Relaxed structures: Im-3m Na(110) on P-6m2 MoC(10-10)

4 cells of Na(110) on 6 of MoC(10-10), with [1-10] along [1-210]; the film is strained by +1.1% and −1.7% in the plane and +0.1% along its normal. The learned potential PET-MAD placed the film on the substrate, for up to three pairs of terminations. DFT then relaxed up to 6 Å on each side of the interface, with the rest of the substrate held and the rest of the film rigid, and the same atoms of each slab alone.

The interface (C30Mo30Na16), relaxed in r2SCAN+rVV10:
76
Lattice="0 5.8175 0 -8.459 0 0 0 0 35.84" pbc="T T F"
Mo -5.64 2.904 7.049
Mo -2.82 2.904 7.049
Mo -0.001 2.904 7.049
Mo -5.64 5.813 7.049
Mo -2.82 5.813 7.049
Mo -0.001 5.813 7.049
C -7.051 1.449 7.749
C -4.232 1.449 7.749
C -1.412 1.449 7.749
C -7.051 4.358 7.749
C -4.232 4.358 7.749
C -1.412 4.358 7.749
Mo -5.64 1.454 9.474
Mo -2.821 1.454 9.474
Mo -0.001 1.454 9.474
Mo -5.64 4.363 9.474
Mo -2.821 4.363 9.474
Mo -0.001 4.363 9.474
C -7.054 0 10.317
C -4.234 0 10.317
C -1.414 0 10.317
C -7.054 2.909 10.317
C -4.234 2.909 10.317
C -1.414 2.909 10.317
Mo -5.639 0 11.993
Mo -2.82 0 11.993
Mo 0 0 11.993
Mo -5.639 2.909 11.993
Mo -2.82 2.909 11.993
Mo 0 2.909 11.993
C -7.049 1.454 12.832
C -4.23 1.454 12.832
C -1.41 1.454 12.832
C -7.049 4.363 12.832
C -4.23 4.363 12.832
C -1.41 4.363 12.832
Mo -5.639 1.455 14.506
Mo -2.819 1.452 14.505
Mo 0.001 1.456 14.506
Mo -5.639 4.362 14.506
Mo -2.819 4.366 14.504
Mo 0 4.362 14.506
C -7.049 0 15.332
C -4.229 -0.001 15.345
C -1.409 0 15.345
C -7.049 2.909 15.349
C -4.229 2.909 15.334
C -1.409 2.909 15.335
Mo -8.454 0 17.014
Mo -5.632 2.909 17.041
Mo -2.819 2.908 16.997
Mo -0.007 2.909 17.043
Mo -5.644 5.817 17.015
Mo -2.818 5.817 17.057
C -7.049 1.445 17.718
C -4.226 1.46 17.73
C -1.414 1.46 17.736
C -7.05 4.372 17.717
C -4.226 4.357 17.734
C -1.413 4.358 17.737
Na -2.786 2.926 19.826
Na -4.841 0.009 19.858
Na -0.74 0.011 19.855
Na -7.025 2.915 19.875
Na -7.026 0.056 22.913
Na -2.795 0.058 22.944
Na -4.901 2.966 22.924
Na -0.691 2.966 22.927
Na -4.911 0.081 25.956
Na -0.681 0.081 25.956
Na -7.026 2.99 25.956
Na -2.796 2.99 25.956
Na -7.026 0.085 28.914
Na -2.796 0.085 28.914
Na -4.911 2.994 28.914
Na -0.681 2.994 28.914

The strained slab of Im-3m Na(110) alone (Na16), relaxed in r2SCAN+rVV10:
16
Lattice="0 5.8175 0 -8.459 0 0 0 0 22.4" pbc="T T F"
Na -4.89 0.111 6.741
Na -0.712 0.073 6.766
Na -7.045 3.006 6.789
Na -2.753 3.027 6.784
Na -7.046 0.164 9.737
Na -0.68 3.088 9.729
Na -2.768 0.116 9.771
Na -4.935 2.997 9.757
Na -4.913 0.094 12.702
Na -0.684 0.094 12.702
Na -7.028 3.003 12.702
Na -2.799 3.003 12.702
Na -7.028 0.098 15.659
Na -2.798 0.098 15.659
Na -4.913 3.007 15.659
Na -0.684 3.007 15.659
